Relaxed structures: P4/mbm Nb3B2(100) on Pm-3m Ti3AlC(111)

3 cells of Nb3B2(100) on 2 of Ti3AlC(111), with [010] along [10-1]; the film is strained by +3.4% and −5.0% in the plane and +0.2% along its normal. The learned potential PET-MAD placed the film on the substrate, for up to three pairs of terminations. DFT then relaxed up to 6 Å on each side of the interface, with the rest of the substrate held and the rest of the film rigid, and the same atoms of each slab alone.

The interface (10 Al, 24 B, 10 C, 36 Nb and 30 Ti atoms), relaxed in r2SCAN+rVV10:
110
Lattice="5.8873 0 0 0 10.1972 0 0 0 38.4" pbc="T T F"
Al 2.949 1.703 7.652
Al 0.005 6.801 7.652
Ti 0.002 1.733 7.812
Ti 1.448 4.236 7.808
Ti 4.448 4.237 7.815
Ti 2.946 6.831 7.812
Ti 1.504 9.335 7.815
Ti 4.392 9.335 7.808
C 0 0.001 8.926
C 2.943 5.099 8.926
Ti 1.475 0.854 10.134
Ti 4.415 0.854 10.138
Al 0.004 3.404 10.108
Ti 2.947 3.397 10.136
Ti 1.472 5.952 10.138
Ti 4.418 5.953 10.134
Ti 0.004 8.495 10.136
Al 2.947 8.502 10.108
C 2.943 1.699 11.324
C 0 6.798 11.324
Al 0 0 12.508
Ti 2.944 0 12.508
Ti 1.472 2.549 12.508
Ti 4.416 2.549 12.508
Ti 0 5.099 12.508
Al 2.944 5.099 12.508
Ti 1.472 7.648 12.508
Ti 4.416 7.648 12.508
C 0.026 3.384 13.72
C 2.919 8.524 13.721
Al 2.931 1.705 14.862
Ti 5.787 1.673 14.935
Ti 1.556 4.208 14.892
Ti 4.517 4.318 14.923
Al 0.019 6.811 14.922
Ti 2.949 6.805 14.884
Ti 1.367 9.316 14.925
Ti 4.308 9.32 15.03
C 3.043 5.143 16.075
C 5.776 10.102 16.21
Ti 1.396 0.98 17.065
Al 0.071 3.45 17.248
Ti 3.222 3.499 17.304
Ti 1.514 5.803 17.268
Al 2.793 8.521 17.279
Ti 4.373 0.797 17.534
Ti 4.413 6.113 17.452
Ti 5.854 8.65 17.81
C 2.659 1.784 18.337
C 0.172 6.707 18.488
B 3.359 5.122 19.136
B 3.844 8.791 19.206
B 3.703 1.874 19.418
Nb 2.013 0.123 19.617
Nb 2.013 7.065 19.605
Nb 1.825 3.42 19.654
Nb 5.009 3.552 20.418
Nb 5.059 6.96 20.394
Nb 5.082 0.185 20.452
B 0.784 5.221 21.007
B 0.815 8.669 20.981
B 0.799 1.835 21.052
Nb 3.089 5.236 21.523
Nb 3.102 1.857 21.647
Nb 3.126 8.666 21.574
B 5.406 1.865 22.235
B 5.384 5.258 22.191
B 5.42 8.656 22.192
Nb 1.213 0.146 22.713
Nb 1.191 3.557 22.7
Nb 1.207 6.94 22.676
Nb 4.171 0.152 23.587
Nb 4.165 3.564 23.583
Nb 4.159 6.952 23.566
B 2.471 5.256 24.026
B 2.473 8.644 24.037
B 2.47 1.852 24.054
Nb 0.135 1.851 24.699
Nb 0.135 5.25 24.699
Nb 0.135 8.649 24.699
B 3.705 1.858 25.356
B 3.705 5.257 25.356
B 3.705 8.656 25.356
Nb 2.022 0.153 25.78
Nb 2.022 3.552 25.78
Nb 2.022 6.951 25.78
Nb 4.964 0.153 26.699
Nb 4.964 3.552 26.699
Nb 4.964 6.951 26.699
B 0.751 1.853 27.111
B 0.751 5.252 27.111
B 0.751 8.651 27.111
Nb 3.092 1.851 27.796
Nb 3.092 5.25 27.796
Nb 3.092 8.649 27.796
B 5.38 1.851 28.479
B 5.38 5.25 28.479
B 5.38 8.649 28.479
Nb 1.159 0.151 28.864
Nb 1.159 3.55 28.864
Nb 1.159 6.949 28.864
Nb 4.115 0.153 29.772
Nb 4.115 3.552 29.772
Nb 4.115 6.951 29.772
B 2.35 1.852 30.027
B 2.35 5.251 30.027
B 2.35 8.65 30.027
Nb 0.247 1.847 30.835
Nb 0.247 5.246 30.835
Nb 0.247 8.645 30.835

The strained slab of P4/mbm Nb3B2(100) alone (24 B and 36 Nb atoms), relaxed in r2SCAN+rVV10:
60
Lattice="5.8873 0 0 0 10.1972 0 0 0 25.6" pbc="T T F"
B 3.616 1.872 7.094
B 3.616 5.271 7.094
B 3.616 8.67 7.094
Nb 2.083 0.172 7.305
Nb 2.082 3.572 7.305
Nb 2.082 6.971 7.305
Nb 5.019 0.173 8.109
Nb 5.019 3.572 8.109
Nb 5.019 6.971 8.109
B 0.822 1.872 8.609
B 0.822 5.271 8.609
B 0.822 8.67 8.609
Nb 3.103 1.872 9.311
Nb 3.103 5.271 9.311
Nb 3.103 8.671 9.311
B 5.42 1.872 9.848
B 5.42 5.271 9.848
B 5.42 8.67 9.848
Nb 1.188 0.172 10.362
Nb 1.188 3.572 10.362
Nb 1.188 6.971 10.362
Nb 4.176 0.173 11.262
Nb 4.176 3.572 11.262
Nb 4.176 6.971 11.262
B 2.469 1.872 11.724
B 2.469 5.271 11.724
B 2.469 8.67 11.724
Nb 0.14 1.871 12.376
Nb 0.14 5.27 12.376
Nb 0.14 8.669 12.376
B 3.71 1.877 13.033
B 3.71 5.276 13.033
B 3.71 8.675 13.033
Nb 2.027 0.173 13.457
Nb 2.027 3.572 13.457
Nb 2.027 6.971 13.457
Nb 4.968 0.172 14.376
Nb 4.968 3.571 14.376
Nb 4.968 6.97 14.376
B 0.755 1.872 14.787
B 0.755 5.271 14.787
B 0.755 8.67 14.787
Nb 3.097 1.87 15.473
Nb 3.097 5.269 15.473
Nb 3.097 8.668 15.473
B 5.385 1.871 16.155
B 5.385 5.27 16.155
B 5.385 8.669 16.155
Nb 1.164 0.171 16.541
Nb 1.164 3.57 16.541
Nb 1.164 6.969 16.541
Nb 4.12 0.172 17.448
Nb 4.12 3.572 17.448
Nb 4.12 6.971 17.448
B 2.355 1.871 17.703
B 2.355 5.271 17.703
B 2.355 8.67 17.703
Nb 0.252 1.867 18.511
Nb 0.252 5.266 18.511
Nb 0.252 8.665 18.511

The interface (10 Al, 24 B, 10 C, 36 Nb and 30 Ti atoms), relaxed in r2SCAN+rVV10:
110
Lattice="5.8873 0 0 0 10.1972 0 0 0 36" pbc="T T F"
Al 2.949 1.703 6.54
Al 0.005 6.801 6.54
Ti 0.002 1.733 6.7
Ti 1.448 4.236 6.697
Ti 4.448 4.237 6.703
Ti 2.946 6.831 6.7
Ti 1.504 9.335 6.703
Ti 4.392 9.335 6.697
C 0 0.001 7.814
C 2.943 5.099 7.814
Ti 1.475 0.854 9.022
Ti 4.415 0.854 9.026
Al 0.004 3.404 8.996
Ti 2.947 3.397 9.024
Ti 1.472 5.952 9.026
Ti 4.418 5.953 9.022
Ti 0.004 8.495 9.024
Al 2.947 8.502 8.996
C 2.943 1.699 10.213
C 0 6.798 10.213
Al 0 0 11.396
Ti 2.944 0 11.396
Ti 1.472 2.549 11.396
Ti 4.416 2.549 11.396
Ti 0 5.099 11.396
Al 2.944 5.099 11.396
Ti 1.472 7.648 11.396
Ti 4.416 7.648 11.396
C 5.882 3.382 12.618
C 2.936 8.507 12.632
Al 2.973 1.685 13.629
Ti 4.285 4.187 13.726
Ti 4.545 9.335 13.722
Al 5.871 6.817 13.766
Ti 0.106 1.721 13.888
Ti 1.304 4.379 13.884
Ti 2.958 6.858 13.915
Ti 1.595 9.416 13.975
C 2.885 5.112 15.048
C 0.043 0.004 15.121
Ti 4.268 0.907 15.919
Ti 2.692 3.241 15.884
Ti 4.591 5.664 16.04
Ti 5.694 8.385 16.156
Al 5.831 3.278 16.293
Al 2.909 8.549 16.279
Ti 1.648 5.927 16.599
Ti 1.216 0.49 16.951
C 2.856 1.68 17.304
C 5.795 6.738 17.462
Nb 3.907 3.338 18.314
Nb 3.803 6.874 18.345
Nb 4.04 10.186 18.374
B 2.418 8.666 18.721
B 2.385 1.651 18.788
B 2.377 5.076 18.752
Nb 0.083 5.146 18.984
Nb 0.141 8.337 19.06
Nb 0.047 1.771 19.194
B 3.675 5.113 19.949
B 3.691 8.529 20.015
B 3.649 1.681 20.051
Nb 1.893 0.019 20.415
Nb 1.92 3.402 20.442
Nb 1.908 6.791 20.45
Nb 4.91 0.005 21.304
Nb 4.907 3.406 21.27
Nb 4.904 6.803 21.287
B 0.672 1.706 21.717
B 0.67 5.1 21.71
B 0.674 8.511 21.707
Nb 3.001 1.704 22.404
Nb 3 5.105 22.387
Nb 3 8.505 22.397
B 5.32 1.71 23.026
B 5.323 5.105 23.01
B 5.324 8.497 23.019
Nb 1.119 0.007 23.494
Nb 1.119 3.406 23.494
Nb 1.119 6.805 23.494
Nb 4.063 0.005 24.395
Nb 4.063 3.404 24.395
Nb 4.063 6.803 24.395
B 2.381 1.706 24.835
B 2.381 5.105 24.835
B 2.381 8.504 24.835
Nb 0.07 1.705 25.48
Nb 0.07 5.104 25.48
Nb 0.07 8.503 25.48
B 3.636 1.706 26.142
B 3.636 5.106 26.142
B 3.636 8.505 26.142
Nb 1.958 0.006 26.593
Nb 1.958 3.405 26.593
Nb 1.958 6.804 26.593
Nb 4.9 0.006 27.439
Nb 4.9 3.405 27.439
Nb 4.9 6.804 27.439
B 0.767 1.705 27.858
B 0.767 5.104 27.858
B 0.767 8.503 27.858
Nb 3.029 1.703 28.753
Nb 3.029 5.102 28.753
Nb 3.029 8.501 28.753
B 5.398 1.706 29.05
B 5.398 5.105 29.05
B 5.398 8.504 29.05
Nb 0.951 0.005 29.531
Nb 0.951 3.404 29.531
Nb 0.951 6.803 29.531

The strained slab of P4/mbm Nb3B2(100) alone (24 B and 36 Nb atoms), relaxed in r2SCAN+rVV10:
60
Lattice="5.8873 0 0 0 10.1972 0 0 0 25.6" pbc="T T F"
Nb 3.867 0.02 7.213
Nb 3.867 3.419 7.213
Nb 3.867 6.818 7.213
B 2.455 1.719 7.669
B 2.455 5.118 7.669
B 2.455 8.517 7.669
Nb 0.095 1.719 7.983
Nb 0.095 5.118 7.983
Nb 0.096 8.517 7.983
B 3.709 1.719 8.874
B 3.709 5.118 8.874
B 3.709 8.517 8.874
Nb 1.887 0.02 9.277
Nb 1.887 3.419 9.276
Nb 1.887 6.818 9.276
Nb 4.878 0.019 10.14
Nb 4.878 3.419 10.14
Nb 4.878 6.818 10.14
B 0.636 1.719 10.561
B 0.636 5.118 10.561
B 0.636 8.517 10.561
Nb 2.965 1.719 11.251
Nb 2.965 5.118 11.251
Nb 2.965 8.517 11.251
B 5.289 1.719 11.88
B 5.289 5.118 11.88
B 5.289 8.517 11.88
Nb 1.086 0.02 12.351
Nb 1.086 3.419 12.351
Nb 1.086 6.818 12.351
Nb 4.03 0.018 13.253
Nb 4.03 3.417 13.253
Nb 4.03 6.816 13.253
B 2.348 1.719 13.693
B 2.348 5.118 13.693
B 2.348 8.517 13.693
Nb 0.037 1.718 14.338
Nb 0.037 5.117 14.338
Nb 0.037 8.516 14.338
B 3.603 1.72 15
B 3.603 5.119 15
B 3.603 8.518 15
Nb 1.925 0.019 15.45
Nb 1.925 3.419 15.45
Nb 1.925 6.818 15.45
Nb 4.868 0.019 16.297
Nb 4.868 3.418 16.297
Nb 4.868 6.817 16.297
B 0.734 1.718 16.716
B 0.734 5.117 16.716
B 0.734 8.517 16.716
Nb 2.997 1.716 17.61
Nb 2.997 5.115 17.61
Nb 2.997 8.514 17.61
B 5.365 1.72 17.907
B 5.365 5.119 17.907
B 5.365 8.518 17.907
Nb 0.918 0.019 18.388
Nb 0.918 3.418 18.388
Nb 0.918 6.817 18.388

The interface (10 Al, 24 B, 10 C, 36 Nb and 30 Ti atoms), relaxed in r2SCAN+rVV10:
110
Lattice="5.8873 0 0 0 10.1972 0 0 0 38.4" pbc="T T F"
C 0.002 0 7.258
C 2.945 5.098 7.258
Ti 1.448 0.835 8.249
Ti 2.946 3.427 8.247
Ti 4.392 5.934 8.249
Ti 0.002 8.526 8.247
Ti 4.443 0.836 8.251
Ti 1.499 5.935 8.251
Al 0.004 3.4 8.4
Al 2.948 8.499 8.4
C 2.944 1.7 9.472
C 0.001 6.798 9.472
Al 0.002 0.003 10.709
Ti 2.948 0.003 10.705
Ti 1.476 2.55 10.707
Ti 4.416 2.548 10.703
Ti 0.004 5.102 10.705
Al 2.945 5.101 10.709
Ti 1.472 7.647 10.703
Ti 4.42 7.648 10.707
C 0 3.399 11.903
C 2.944 8.498 11.903
Ti 0 1.7 13.092
Al 2.944 1.7 13.092
Ti 1.472 4.249 13.092
Ti 4.416 4.249 13.092
Al 0 6.798 13.092
Ti 2.944 6.798 13.092
Ti 1.472 9.347 13.092
Ti 4.416 9.347 13.092
C 5.879 0.024 14.299
C 2.958 5.079 14.302
Ti 5.86 8.49 15.443
Ti 4.346 0.854 15.48
Al 0.031 3.404 15.479
Ti 2.913 3.366 15.529
Ti 4.493 5.918 15.458
Ti 1.556 6.012 15.51
Al 2.935 8.528 15.534
Ti 1.413 0.819 15.588
C 0.059 6.825 16.666
C 2.904 1.62 16.799
Ti 4.452 2.711 17.732
Ti 0.212 5.11 17.837
Al 2.984 5.097 17.765
Ti 4.359 7.497 17.803
Al 5.636 10.18 17.766
Ti 1.384 2.426 18.025
Ti 1.331 7.849 17.988
Ti 2.875 0.117 18.357
B 0.817 0.068 19.623
B 0.287 3.532 19.597
B 0.283 6.773 19.604
Nb 4.771 1.685 20.058
Nb 4.527 5.159 20.054
Nb 4.785 8.651 20.054
Nb 1.81 5.16 20.7
Nb 1.935 8.531 20.847
Nb 1.927 1.797 20.862
B 3.521 0.064 21.341
B 3.508 3.464 21.411
B 3.516 6.864 21.41
Nb 5.843 0.066 21.943
Nb 5.819 3.469 21.947
Nb 5.824 6.862 21.947
B 2.248 0.06 22.571
B 2.227 3.481 22.6
B 2.231 6.851 22.595
Nb 3.932 1.771 23.092
Nb 3.91 5.167 23.074
Nb 3.936 8.556 23.092
Nb 0.996 5.167 23.946
Nb 0.996 1.774 23.959
Nb 0.998 8.558 23.961
B 5.196 0.067 24.414
B 5.193 3.467 24.414
B 5.193 6.865 24.414
Nb 2.857 0.065 25.076
Nb 2.857 3.464 25.076
Nb 2.857 6.863 25.076
B 0.54 0.071 25.733
B 0.54 3.47 25.733
B 0.54 6.869 25.733
Nb 4.744 1.766 26.157
Nb 4.744 5.165 26.157
Nb 4.744 8.564 26.157
Nb 1.798 1.765 27.076
Nb 1.798 5.164 27.076
Nb 1.798 8.563 27.076
B 3.472 0.066 27.488
B 3.472 3.465 27.488
B 3.472 6.864 27.488
Nb 5.814 0.064 28.173
Nb 5.814 3.463 28.173
Nb 5.814 6.862 28.173
B 2.215 0.065 28.855
B 2.215 3.464 28.855
B 2.215 6.863 28.855
Nb 3.881 1.763 29.241
Nb 3.881 5.162 29.241
Nb 3.881 8.562 29.241
Nb 0.95 1.765 30.149
Nb 0.95 5.165 30.149
Nb 0.95 8.563 30.149
B 5.072 0.065 30.404
B 5.072 3.464 30.404
B 5.072 6.864 30.404
Nb 2.969 0.061 31.212
Nb 2.969 3.46 31.212
Nb 2.969 6.859 31.212
